Relaxed structures from a DFT study of these cases, among others:
- an antiparallel bilayer of MoSi2N4 in AbBcBbA BaAcAaB stacking; sites lettered from the bottom, anions in capitals
- an antiparallel bilayer of MoSi2N4 in AbBcBbA CbBaBbC stacking; sites lettered from the bottom, anions in capitals
- an antiparallel bilayer of MoSi2N4 midway between AbBcBbA BaAcAaB and AbBcBbA CbBaBbC stacking; sites lettered from the bottom, anions in capitals
- an antiparallel bilayer of MoSi2N4 in AbBcBbA AcCbCcA stacking; sites lettered from the bottom, anions in capitals
- an antiparallel bilayer of MoSi2N4 sliding from AbBcBbA BaAcAaB to AbBcBbA CbBaBbC stacking; sites lettered from the bottom, anions in capitals
- an antiparallel bilayer of MoSi2N4 with its upper layer shifted 1/6 of the cell's long diagonal from AbBcBbA AcCbCcA stacking; sites lettered from the bottom, anions in capitals
- an antiparallel bilayer of MoSi2N4 with its upper layer shifted 5/12 of the cell's long diagonal from AbBcBbA AcCbCcA stacking; sites lettered from the bottom, anions in capitals
- an antiparallel bilayer of MoSi2N4 with its upper layer shifted 7/12 of the cell's long diagonal from AbBcBbA AcCbCcA stacking; sites lettered from the bottom, anions in capitals

They can include metastable forms, forms that only their symmetry keeps from distorting, and reference structures, such as a clean host or a free molecule. Many lattices were held, and may come from another functional.

A free-standing sheet (2 Mo, 8 N and 4 Si atoms), relaxed in r2SCAN+rVV10:
14
Lattice="2.5036 -1.4454 0 2.5036 1.4454 0 0 0 32" pbc="T T F"
N 0 0 7.32
Si 1.669 0 7.815
N 1.669 0 9.549
Mo 3.338 0 10.796
N 1.669 0 12.042
Si 1.669 0 13.776
N 0 0 14.27
N 0 0 17.73
Si 3.338 0 18.224
N 3.338 0 19.958
Mo 1.669 0 21.204
N 3.338 0 22.451
Si 3.338 0 24.185
N 0 0 24.68

A free-standing sheet (2 Mo, 8 N and 4 Si atoms), relaxed in r2SCAN+rVV10 with the layers' lateral shift held:
14
Lattice="2.5036 -1.4454 0 2.5036 1.4454 0 0 0 32" pbc="T T F"
N 0.011 0 7.44
Si 1.68 0 7.935
N 1.674 0 9.67
Mo 3.341 0 10.917
N 1.669 0 12.163
Si 1.655 0 13.897
N 4.992 0 14.39
N 0.85 0 17.61
Si 4.186 0 18.103
N 4.173 0 19.837
Mo 2.501 0 21.083
N 4.168 0 22.33
Si 4.162 0 24.065
N 0.824 0 24.56

A free-standing sheet (2 Mo, 8 N and 4 Si atoms), relaxed in r2SCAN+rVV10:
14
Lattice="2.5036 -1.4454 0 2.5036 1.4454 0 0 0 32" pbc="T T F"
N 0 0 7.601
Si 1.669 0 8.096
N 1.669 0 9.831
Mo 3.338 0 11.077
N 1.669 0 12.324
Si 1.669 0 14.058
N 0 0 14.549
N 1.669 0 17.451
Si 0 0 17.942
N 0 0 19.676
Mo 3.338 0 20.923
N 0 0 22.169
Si 0 0 23.904
N 1.669 0 24.399

A free-standing sheet (2 Mo, 8 N and 4 Si atoms), relaxed in r2SCAN+rVV10 with the layers' lateral shift held:
14
Lattice="2.5036 -1.4454 0 2.5036 1.4454 0 0 0 32" pbc="T T F"
N 4.999 0 7.563
Si 1.661 0 8.058
N 1.665 0 9.793
Mo 3.336 0 11.039
N 1.669 0 12.286
Si 1.679 0 14.02
N 0.011 0 14.512
N 2.075 0 17.488
Si 0.407 0 17.98
N 0.417 0 19.714
Mo 3.757 0 20.961
N 0.421 0 22.207
Si 0.425 0 23.942
N 2.094 0 24.437

A free-standing sheet (2 Mo, 8 N and 4 Si atoms), relaxed in r2SCAN+rVV10 with the layers' lateral shift held:
14
Lattice="2.5036 -1.4454 0 2.5036 1.4454 0 0 0 32" pbc="T T F"
N 5.002 0 7.508
Si 1.664 0 8.003
N 1.667 0 9.737
Mo 3.337 0 10.984
N 1.669 0 12.23
Si 1.676 0 13.964
N 0.007 0 14.457
N 2.496 0 17.543
Si 0.828 0 18.036
N 0.835 0 19.77
Mo 4.174 0 21.016
N 0.837 0 22.263
Si 0.84 0 23.997
N 2.509 0 24.492

A free-standing sheet (2 Mo, 8 N and 4 Si atoms), relaxed in r2SCAN+rVV10 with the layers' lateral shift held:
14
Lattice="2.5036 -1.4454 0 2.5036 1.4454 0 0 0 32" pbc="T T F"
N 5.007 0 7.49
Si 1.668 0 7.985
N 1.669 0 9.72
Mo 3.338 0 10.966
N 1.669 0 12.212
Si 1.67 0 13.946
N 0.001 0 14.44
N 2.92 0 17.56
Si 1.251 0 18.054
N 1.252 0 19.788
Mo 4.59 0 21.034
N 1.252 0 22.28
Si 1.252 0 24.015
N 2.921 0 24.51

A free-standing sheet (2 Mo, 8 N and 4 Si atoms), relaxed in r2SCAN+rVV10:
14
Lattice="2.5036 -1.4454 0 2.5036 1.4454 0 0 0 32" pbc="T T F"
N 0 0 7.495
Si 1.669 0 7.989
N 1.669 0 9.724
Mo 3.338 0 10.97
N 1.669 0 12.217
Si 1.669 0 13.951
N 0 0 14.445
N 3.338 0 17.555
Si 1.669 0 18.049
N 1.669 0 19.783
Mo 0 0 21.03
N 1.669 0 22.276
Si 1.669 0 24.011
N 3.338 0 24.505

A free-standing sheet (2 Mo, 8 N and 4 Si atoms), relaxed in r2SCAN+rVV10 with the layers' lateral shift held:
14
Lattice="2.5036 -1.4454 0 2.5036 1.4454 0 0 0 32" pbc="T T F"
N 5.001 0 7.413
Si 1.663 0 7.908
N 1.666 0 9.642
Mo 3.337 0 10.889
N 1.669 0 12.135
Si 1.676 0 13.869
N 0.009 0 14.363
N 4.164 0 17.637
Si 2.496 0 18.131
N 2.503 0 19.865
Mo 0.836 0 21.111
N 2.506 0 22.358
Si 2.51 0 24.092
N 4.179 0 24.587

A free-standing sheet (2 Mo, 8 N and 4 Si atoms), relaxed in rev-vdW-DF2:
14
Lattice="2.5144 -1.4517 0 2.5144 1.4517 0 0 0 32" pbc="T T F"
N 0 0 7.287
Si 1.676 0 7.789
N 1.676 0 9.534
Mo 3.353 0 10.779
N 1.676 0 12.025
Si 1.676 0 13.77
N 0 0 14.272
N 0 0 17.728
Si 3.353 0 18.23
N 3.353 0 19.975
Mo 1.676 0 21.221
N 3.353 0 22.466
Si 3.353 0 24.211
N 0 0 24.713

A free-standing sheet (2 Mo, 8 N and 4 Si atoms), relaxed in rev-vdW-DF2 with the layers' lateral shift held:
14
Lattice="2.5144 -1.4517 0 2.5144 1.4517 0 0 0 32" pbc="T T F"
N 0.011 0 7.406
Si 1.687 0 7.908
N 1.681 0 9.653
Mo 3.355 0 10.899
N 1.676 0 12.145
Si 1.663 0 13.89
N 5.014 0 14.391
N 0.853 0 17.609
Si 4.204 0 18.11
N 4.191 0 19.855
Mo 2.512 0 21.101
N 4.186 0 22.347
Si 4.18 0 24.092
N 0.828 0 24.594

A free-standing sheet (2 Mo, 8 N and 4 Si atoms), relaxed in rev-vdW-DF2:
14
Lattice="2.5144 -1.4517 0 2.5144 1.4517 0 0 0 32" pbc="T T F"
N 0 0 7.57
Si 1.676 0 8.072
N 1.676 0 9.817
Mo 3.353 0 11.063
N 1.676 0 12.309
Si 1.676 0 14.053
N 0 0 14.552
N 1.676 0 17.448
Si 0 0 17.947
N 0 0 19.691
Mo 3.353 0 20.937
N 0 0 22.183
Si 0 0 23.928
N 1.676 0 24.43

A free-standing sheet (2 Mo, 8 N and 4 Si atoms), relaxed in rev-vdW-DF2 with the layers' lateral shift held:
14
Lattice="2.5144 -1.4517 0 2.5144 1.4517 0 0 0 32" pbc="T T F"
N 5.021 0 7.532
Si 1.668 0 8.034
N 1.673 0 9.779
Mo 3.35 0 11.025
N 1.676 0 12.271
Si 1.687 0 14.015
N 0.011 0 14.515
N 2.084 0 17.485
Si 0.408 0 17.985
N 0.419 0 19.729
Mo 3.774 0 20.975
N 0.423 0 22.221
Si 0.427 0 23.966
N 2.103 0 24.468

A free-standing sheet (2 Mo, 8 N and 4 Si atoms), relaxed in rev-vdW-DF2 with the layers' lateral shift held:
14
Lattice="2.5144 -1.4517 0 2.5144 1.4517 0 0 0 32" pbc="T T F"
N 5.024 0 7.472
Si 1.671 0 7.974
N 1.674 0 9.719
Mo 3.351 0 10.965
N 1.676 0 12.211
Si 1.684 0 13.956
N 0.008 0 14.457
N 2.507 0 17.543
Si 0.831 0 18.044
N 0.838 0 19.789
Mo 4.192 0 21.035
N 0.841 0 22.281
Si 0.843 0 24.026
N 2.52 0 24.528

A free-standing sheet (2 Mo, 8 N and 4 Si atoms), relaxed in rev-vdW-DF2 with the layers' lateral shift held:
14
Lattice="2.5144 -1.4517 0 2.5144 1.4517 0 0 0 32" pbc="T T F"
N 5.028 0 7.451
Si 1.675 0 7.953
N 1.676 0 9.698
Mo 3.352 0 10.944
N 1.676 0 12.19
Si 1.678 0 13.934
N 0.001 0 14.437
N 2.932 0 17.563
Si 1.256 0 18.066
N 1.257 0 19.81
Mo 4.61 0 21.056
N 1.258 0 22.302
Si 1.258 0 24.047
N 2.934 0 24.549

A free-standing sheet (2 Mo, 8 N and 4 Si atoms), relaxed in rev-vdW-DF2:
14
Lattice="2.5144 -1.4517 0 2.5144 1.4517 0 0 0 32" pbc="T T F"
N 0 0 7.455
Si 1.676 0 7.957
N 1.676 0 9.702
Mo 3.353 0 10.948
N 1.676 0 12.194
Si 1.676 0 13.938
N 0 0 14.441
N 3.353 0 17.559
Si 1.676 0 18.062
N 1.676 0 19.806
Mo 0 0 21.052
N 1.676 0 22.298
Si 1.676 0 24.043
N 3.353 0 24.545

A free-standing sheet (2 Mo, 8 N and 4 Si atoms), relaxed in rev-vdW-DF2 with the layers' lateral shift held:
14
Lattice="2.5144 -1.4517 0 2.5144 1.4517 0 0 0 32" pbc="T T F"
N 5.023 0 7.376
Si 1.671 0 7.878
N 1.674 0 9.622
Mo 3.351 0 10.868
N 1.676 0 12.114
Si 1.683 0 13.859
N 0.008 0 14.361
N 4.183 0 17.639
Si 2.508 0 18.141
N 2.514 0 19.886
Mo 0.839 0 21.132
N 2.517 0 22.378
Si 2.52 0 24.122
N 4.196 0 24.624

A free-standing sheet (2 Mo, 8 N and 4 Si atoms), relaxed in optB86b-vdW:
14
Lattice="2.5139 -1.4514 0 2.5139 1.4514 0 0 0 32" pbc="T T F"
N 0 0 7.288
Si 1.676 0 7.792
N 1.676 0 9.538
Mo 3.352 0 10.784
N 1.676 0 12.03
Si 1.676 0 13.775
N 0 0 14.28
N 0 0 17.72
Si 3.352 0 18.225
N 3.352 0 19.97
Mo 1.676 0 21.216
N 3.352 0 22.462
Si 3.352 0 24.208
N 0 0 24.712

A free-standing sheet (2 Mo, 8 N and 4 Si atoms), relaxed in optB86b-vdW with the layers' lateral shift held:
14
Lattice="2.5139 -1.4514 0 2.5139 1.4514 0 0 0 32" pbc="T T F"
N 0.011 0 7.404
Si 1.687 0 7.908
N 1.681 0 9.654
Mo 3.355 0 10.9
N 1.676 0 12.146
Si 1.662 0 13.891
N 5.013 0 14.395
N 0.853 0 17.605
Si 4.204 0 18.109
N 4.19 0 19.854
Mo 2.511 0 21.1
N 4.185 0 22.346
Si 4.179 0 24.092
N 0.827 0 24.596

A free-standing sheet (2 Mo, 8 N and 4 Si atoms), relaxed in optB86b-vdW:
14
Lattice="2.5139 -1.4514 0 2.5139 1.4514 0 0 0 32" pbc="T T F"
N 0 0 7.567
Si 1.676 0 8.071
N 1.676 0 9.817
Mo 3.352 0 11.063
N 1.676 0 12.309
Si 1.676 0 14.054
N 0 0 14.556
N 1.676 0 17.444
Si 0 0 17.946
N 0 0 19.691
Mo 3.352 0 20.937
N 0 0 22.183
Si 0 0 23.929
N 1.676 0 24.433

A free-standing sheet (2 Mo, 8 N and 4 Si atoms), relaxed in optB86b-vdW with the layers' lateral shift held:
14
Lattice="2.5139 -1.4514 0 2.5139 1.4514 0 0 0 32" pbc="T T F"
N 5.02 0 7.528
Si 1.668 0 8.033
N 1.672 0 9.778
Mo 3.35 0 11.024
N 1.676 0 12.27
Si 1.687 0 14.016
N 0.012 0 14.518
N 2.083 0 17.482
Si 0.408 0 17.984
N 0.419 0 19.73
Mo 3.773 0 20.976
N 0.423 0 22.222
Si 0.427 0 23.967
N 2.103 0 24.472

A free-standing sheet (2 Mo, 8 N and 4 Si atoms), relaxed in optB86b-vdW with the layers' lateral shift held:
14
Lattice="2.5139 -1.4514 0 2.5139 1.4514 0 0 0 32" pbc="T T F"
N 5.023 0 7.471
Si 1.671 0 7.975
N 1.673 0 9.721
Mo 3.35 0 10.967
N 1.676 0 12.213
Si 1.683 0 13.958
N 0.008 0 14.462
N 2.506 0 17.538
Si 0.831 0 18.042
N 0.838 0 19.787
Mo 4.191 0 21.033
N 0.84 0 22.279
Si 0.843 0 24.025
N 2.519 0 24.529

A free-standing sheet (2 Mo, 8 N and 4 Si atoms), relaxed in optB86b-vdW with the layers' lateral shift held:
14
Lattice="2.5139 -1.4514 0 2.5139 1.4514 0 0 0 32" pbc="T T F"
N 5.027 0 7.449
Si 1.675 0 7.953
N 1.676 0 9.699
Mo 3.352 0 10.945
N 1.676 0 12.191
Si 1.677 0 13.936
N 0.001 0 14.441
N 2.932 0 17.559
Si 1.256 0 18.064
N 1.257 0 19.809
Mo 4.609 0 21.055
N 1.257 0 22.301
Si 1.258 0 24.047
N 2.934 0 24.551

A free-standing sheet (2 Mo, 8 N and 4 Si atoms), relaxed in optB86b-vdW:
14
Lattice="2.5139 -1.4514 0 2.5139 1.4514 0 0 0 32" pbc="T T F"
N 0 0 7.453
Si 1.676 0 7.958
N 1.676 0 9.703
Mo 3.352 0 10.949
N 1.676 0 12.195
Si 1.676 0 13.94
N 0 0 14.446
N 3.352 0 17.554
Si 1.676 0 18.06
N 1.676 0 19.805
Mo 0 0 21.051
N 1.676 0 22.297
Si 1.676 0 24.042
N 3.352 0 24.547

A free-standing sheet (2 Mo, 8 N and 4 Si atoms), relaxed in optB86b-vdW with the layers' lateral shift held:
14
Lattice="2.5139 -1.4514 0 2.5139 1.4514 0 0 0 32" pbc="T T F"
N 5.022 0 7.376
Si 1.67 0 7.881
N 1.674 0 9.626
Mo 3.351 0 10.872
N 1.676 0 12.118
Si 1.683 0 13.863
N 0.008 0 14.368
N 4.182 0 17.632
Si 2.507 0 18.137
N 2.514 0 19.882
Mo 0.839 0 21.128
N 2.516 0 22.374
Si 2.52 0 24.119
N 4.196 0 24.624

A free-standing sheet (2 Mo, 8 N and 4 Si atoms), relaxed in LDA:
14
Lattice="2.4929 -1.4392 0 2.4929 1.4392 0 0 0 32" pbc="T T F"
N 0 0 7.286
Si 1.662 0 7.782
N 1.662 0 9.514
Mo 3.324 0 10.745
N 1.662 0 11.976
Si 1.662 0 13.709
N 0 0 14.204
N 0 0 17.796
Si 3.324 0 18.291
N 3.324 0 20.024
Mo 1.662 0 21.255
N 3.324 0 22.486
Si 3.324 0 24.218
N 0 0 24.714

A free-standing sheet (2 Mo, 8 N and 4 Si atoms), relaxed in LDA with the layers' lateral shift held:
14
Lattice="2.4929 -1.4392 0 2.4929 1.4392 0 0 0 32" pbc="T T F"
N 0.008 0 7.445
Si 1.67 0 7.94
N 1.665 0 9.673
Mo 3.326 0 10.904
N 1.662 0 12.135
Si 1.652 0 13.867
N 4.974 0 14.362
N 0.842 0 17.638
Si 4.165 0 18.133
N 4.155 0 19.865
Mo 2.491 0 21.096
N 4.151 0 22.327
Si 4.147 0 24.06
N 0.823 0 24.555

A free-standing sheet (2 Mo, 8 N and 4 Si atoms), relaxed in LDA:
14
Lattice="2.4929 -1.4392 0 2.4929 1.4392 0 0 0 32" pbc="T T F"
N 0 0 7.659
Si 1.662 0 8.154
N 1.662 0 9.887
Mo 3.324 0 11.118
N 1.662 0 12.349
Si 1.662 0 14.081
N 0 0 14.573
N 1.662 0 17.427
Si 0 0 17.919
N 0 0 19.651
Mo 3.324 0 20.882
N 0 0 22.113
Si 0 0 23.846
N 1.662 0 24.341

A free-standing sheet (2 Mo, 8 N and 4 Si atoms), relaxed in LDA with the layers' lateral shift held:
14
Lattice="2.4929 -1.4392 0 2.4929 1.4392 0 0 0 32" pbc="T T F"
N 4.978 0 7.608
Si 1.654 0 8.104
N 1.658 0 9.836
Mo 3.322 0 11.067
N 1.662 0 12.298
Si 1.673 0 14.031
N 0.011 0 14.524
N 2.066 0 17.476
Si 0.405 0 17.969
N 0.416 0 19.702
Mo 3.741 0 20.933
N 0.419 0 22.164
Si 0.423 0 23.896
N 2.085 0 24.392

A free-standing sheet (2 Mo, 8 N and 4 Si atoms), relaxed in LDA with the layers' lateral shift held:
14
Lattice="2.4929 -1.4392 0 2.4929 1.4392 0 0 0 32" pbc="T T F"
N 4.981 0 7.527
Si 1.657 0 8.022
N 1.66 0 9.755
Mo 3.322 0 10.985
N 1.662 0 12.216
Si 1.669 0 13.949
N 0.007 0 14.443
N 2.486 0 17.557
Si 0.824 0 18.051
N 0.831 0 19.784
Mo 4.156 0 21.015
N 0.833 0 22.245
Si 0.836 0 23.978
N 2.498 0 24.473

A free-standing sheet (2 Mo, 8 N and 4 Si atoms), relaxed in LDA with the layers' lateral shift held:
14
Lattice="2.4929 -1.4392 0 2.4929 1.4392 0 0 0 32" pbc="T T F"
N 4.985 0 7.493
Si 1.661 0 7.988
N 1.661 0 9.721
Mo 3.323 0 10.952
N 1.662 0 12.182
Si 1.664 0 13.915
N 0.002 0 14.41
N 2.907 0 17.59
Si 1.245 0 18.085
N 1.247 0 19.818
Mo 4.571 0 21.048
N 1.247 0 22.279
Si 1.248 0 24.012
N 2.909 0 24.507

A free-standing sheet (2 Mo, 8 N and 4 Si atoms), relaxed in LDA:
14
Lattice="2.4929 -1.4392 0 2.4929 1.4392 0 0 0 32" pbc="T T F"
N 0 0 7.495
Si 1.662 0 7.99
N 1.662 0 9.723
Mo 3.324 0 10.954
N 1.662 0 12.185
Si 1.662 0 13.917
N 0 0 14.412
N 3.324 0 17.588
Si 1.662 0 18.083
N 1.662 0 19.815
Mo 0 0 21.046
N 1.662 0 22.277
Si 1.662 0 24.01
N 3.324 0 24.505

A free-standing sheet (2 Mo, 8 N and 4 Si atoms), relaxed in LDA with the layers' lateral shift held:
14
Lattice="2.4929 -1.4392 0 2.4929 1.4392 0 0 0 32" pbc="T T F"
N 4.982 0 7.396
Si 1.659 0 7.891
N 1.661 0 9.624
Mo 3.323 0 10.855
N 1.662 0 12.086
Si 1.666 0 13.818
N 0.005 0 14.313
N 4.15 0 17.687
Si 2.489 0 18.182
N 2.493 0 19.914
Mo 0.832 0 21.145
N 2.494 0 22.376
Si 2.496 0 24.109
N 4.158 0 24.604

A free-standing sheet (2 Mo, 8 N and 4 Si atoms), relaxed in r2SCAN+rVV10 with the layers' lateral shift held:
14
Lattice="2.5036 -1.4454 0 2.5036 1.4454 0 0 0 32" pbc="T T F"
N 2.5 1.437 7.479
Si 1.665 -0.008 7.974
N 1.667 -0.004 9.709
Mo 3.337 -0.002 10.955
N 1.669 0 12.202
Si 1.674 0.011 13.936
N 2.509 -1.433 14.429
N 2.498 0.349 17.571
Si 0.829 0.351 18.064
N 0.835 0.361 19.798
Mo 4.174 0.364 21.045
N 0.836 0.365 22.291
Si 0.838 0.37 24.026
N 2.507 0.37 24.521
